Relaxed point defects in Tl8S3I2 (C2/m)

Each is one defect in a periodic cell, named by the atoms that it adds and removes. Nearby atoms may have rearranged, and its site needn't be the most stable one. Unless it was free, the lattice is the bulk crystal's, which may come from another functional.

One interstitial H atom (HI8S12Tl32, charge +1), loosely relaxed in r2SCAN+rVV10:
53
Lattice="2.0328 8.1352 -6.9338 2.0328 -8.1352 -6.9338 -14.102 0 -6.8626" pbc="T T T"
S -10.021 0.002 -20.718
I -6.939 0.004 -18.033
S -11.016 -2.013 -17.074
S -11.019 2.014 -17.075
Tl -10.157 -4.226 -15.408
Tl -9.571 0.002 -15.425
Tl -2.039 0.001 -15.436
Tl -10.162 4.228 -15.409
Tl -5.15 -1.832 -15.264
Tl -5.152 1.837 -15.265
S -4.022 -4.052 -13.775
S -12.044 0.002 -13.77
S -4.021 4.056 -13.776
Tl -10.881 -2.184 -12.372
Tl -10.881 2.188 -12.374
Tl -2.861 -1.844 -12.313
Tl -2.861 1.848 -12.313
Tl -5.868 0.001 -12.089
Tl -10.903 -5.644 -12.047
Tl -6.389 -4.049 -12.008
Tl -6.388 4.053 -12.01
Tl -10.899 5.647 -12.046
Tl 1.719 -0.001 -11.861
I -0.885 -4.057 -10.993
I -8.894 0.001 -11.018
I -0.887 4.061 -10.993
S -5.01 -6.048 -10.298
S -4.979 -2.088 -10.281
S -4.98 2.091 -10.282
S -5.009 6.05 -10.299
I -1.061 0 -9.664
I -9.204 -4.042 -9.577
I -9.2 4.048 -9.578
Tl -11.759 0.001 -8.957
Tl -3.636 -4.085 -8.553
Tl -3.638 4.087 -8.552
Tl 0.876 -5.755 -8.549
Tl -4.053 0.003 -8.478
Tl 0.874 5.759 -8.549
Tl 0.874 -2.203 -8.296
Tl -7.144 -1.837 -8.314
Tl -7.144 1.84 -8.313
Tl 0.873 2.205 -8.296
H -12.851 0 -6.276
Tl -4.9 -1.855 -5.372
Tl -4.902 1.857 -5.373
Tl 0.014 -4.233 -5.301
Tl -0.468 0.003 -5.316
Tl 0.018 4.235 -5.302
Tl -7.931 0.001 -5.178
S 0.943 -2.031 -3.664
S 0.945 2.034 -3.662
I -3.049 0.003 -2.683

One interstitial H atom (HI8S12Tl32, atomic moments summing to 0.3 μB), loosely relaxed in r2SCAN+rVV10:
53
Lattice="2.0328 8.1352 -6.9338 2.0328 -8.1352 -6.9338 -14.102 0 -6.8626" pbc="T T T"
I -6.824 0.064 -17.94
Tl -9.685 -0.003 -15.579
Tl -10.287 -4.042 -15.52
Tl -10.2 3.781 -15.475
Tl -1.918 0.052 -15.378
Tl -5.123 -1.799 -15.253
Tl -5.12 1.875 -15.267
S -4.038 -4.067 -13.808
Tl -10.886 -5.891 -12.357
Tl -10.829 -2.19 -12.399
Tl 1.743 -0.048 -12.437
Tl -11.135 2.31 -12.392
Tl -2.962 -1.83 -12.346
Tl -2.997 1.884 -12.339
Tl -10.826 5.873 -12.25
Tl -6.207 0.04 -12.14
Tl -6.419 -4.13 -12.036
Tl -6.423 4.236 -12.004
I -0.906 -4.083 -11.057
I -0.893 4.075 -11.087
I -9.211 0.132 -10.804
S 3.084 -1.975 -10.526
S 2.987 1.898 -10.512
S -12.914 -2.063 -10.363
S -5.153 -2.02 -10.373
S -5.164 2.113 -10.369
S -4.944 -6.008 -10.262
S -4.924 6.098 -10.234
I -1.099 -0.038 -9.926
I -9.185 -4.049 -9.625
H -13.007 1.03 -9.495
I -9.258 4.143 -9.545
Tl -3.681 -3.916 -8.612
Tl -4.094 0.047 -8.616
Tl -3.656 3.996 -8.593
Tl 0.882 -2.169 -8.518
Tl 0.776 2.19 -8.504
Tl 1.103 5.945 -8.417
Tl 0.69 -5.903 -8.312
Tl -7.239 -1.788 -8.322
Tl -7.248 1.87 -8.314
Tl -11.23 -0.97 -8.208
S -13.818 0.056 -7.062
S 2.013 0.023 -6.98
S -6.091 -3.994 -6.865
Tl -0.092 4.476 -5.671
Tl -4.865 -1.811 -5.412
Tl -4.884 1.865 -5.412
Tl 0.095 -4.104 -5.31
Tl -0.389 -0.301 -5.297
Tl -7.867 0.03 -5.122
S 0.72 1.936 -3.558
I -3.044 -0.057 -2.834

One interstitial H atom (HI16S24Tl64, charge -1), relaxed in r2SCAN+rVV10:
105
Lattice="0 -16.2704 0 -4.0656 -8.1352 13.8675 -14.102 -8.1352 -6.8626" pbc="T T T"
Tl -12.801 -22.16 -5.441
Tl -12.853 -18.535 -5.422
Tl -12.912 -14.102 -5.397
Tl -12.96 -10.332 -5.377
I -10.838 -8.272 -4.056
I -10.857 -16.184 -4.029
S -15.035 -22.394 -3.499
S -15.085 -14.29 -3.403
S -7.03 -14.192 -3.416
S -7.092 -6.06 -3.429
I -11.254 -12.192 -2.665
I -11.241 -20.311 -2.626
Tl -5.669 -4.068 -1.762
Tl -13.734 -24.379 -1.731
Tl -13.745 -16.316 -1.727
Tl -5.575 -12.202 -1.749
Tl -14.271 -20.324 -1.641
Tl -6.168 -16.295 -1.615
Tl -14.254 -12.197 -1.562
Tl -6.167 -8.126 -1.605
Tl -9.239 -22.552 -1.431
Tl -9.183 -18.115 -1.439
Tl -9.198 -14.387 -1.417
Tl -9.156 -10.007 -1.439
S -8.03 -20.342 0.037
S -7.935 -12.199 0.005
S -16.125 -24.406 0.064
S -16.133 -16.268 0.072
Tl -14.938 -22.205 1.53
Tl -15.003 -18.492 1.538
Tl -6.85 -18.144 1.525
Tl -6.886 -14.426 1.531
Tl -1.988 -12.228 1.51
Tl -6.84 -9.999 1.536
Tl -6.909 -6.287 1.531
Tl -15.036 -26.617 1.604
Tl -14.979 -14.076 1.604
Tl -1.878 -4.084 1.64
Tl -9.942 -16.278 1.675
Tl -2.363 -16.244 1.729
Tl -10.38 -12.207 1.718
Tl -9.942 -8.169 1.68
Tl -2.371 -8.157 1.725
Tl -10.434 -20.337 1.772
I -12.952 -24.421 2.801
I -4.867 -20.368 2.808
I -12.954 -16.318 2.792
I -5.051 -12.224 2.953
S -0.997 -10.154 3.364
S -17.121 -22.42 3.527
S -9.105 -22.331 3.501
S -9.052 -18.358 3.498
S -1.035 -18.259 3.471
S -9.089 -14.192 3.491
S -9.052 -10.228 3.502
S -17.148 -30.514 3.657
I -13.079 -12.192 4.03
I -13.291 -20.318 4.193
I -5.199 -16.261 4.197
I -5.199 -8.1 4.198
Tl -7.724 -20.35 5.227
Tl -15.791 -24.435 5.264
Tl -15.781 -16.26 5.276
Tl -8.209 -16.251 5.317
Tl -7.761 -12.214 5.272
Tl -8.208 -8.139 5.321
Tl -16.281 -20.324 5.357
Tl -3.116 -14.06 5.388
Tl -3.174 -10.33 5.4
Tl -16.15 -28.438 5.495
Tl -11.252 -26.266 5.462
Tl -11.307 -22.545 5.474
Tl -3.214 -18.475 5.469
Tl -11.247 -18.129 5.468
Tl -11.305 -14.422 5.457
Tl -3.159 -5.917 5.458
S -18.156 -32.509 7.005
H -18.15 -28.515 6.969
S -10.128 -20.348 6.962
S -10.205 -12.226 6.986
Tl -8.978 -22.58 8.435
Tl -8.913 -18.141 8.426
Tl -8.993 -14.418 8.436
Tl -8.958 -10.033 8.415
Tl -12.001 -24.404 8.607
Tl -3.875 -20.361 8.642
Tl -11.981 -16.298 8.601
Tl -3.906 -12.215 8.559
Tl -12.573 -28.501 8.734
Tl -4.417 -16.297 8.717
Tl -4.412 -8.074 8.741
Tl -12.49 -20.348 8.757
I -6.909 -20.386 9.608
I -6.903 -12.232 9.665
S -11.137 -26.505 10.406
S -11.058 -18.364 10.427
S -3.073 -10.117 10.396
S -3.119 -18.279 10.486
I -7.316 -24.52 11.029
I -7.308 -16.157 11.051
Tl -5.305 -22.148 12.428
Tl -5.344 -18.531 12.424
Tl -5.196 -14.088 12.375
Tl -5.244 -10.315 12.392
S -4.062 -16.317 13.861
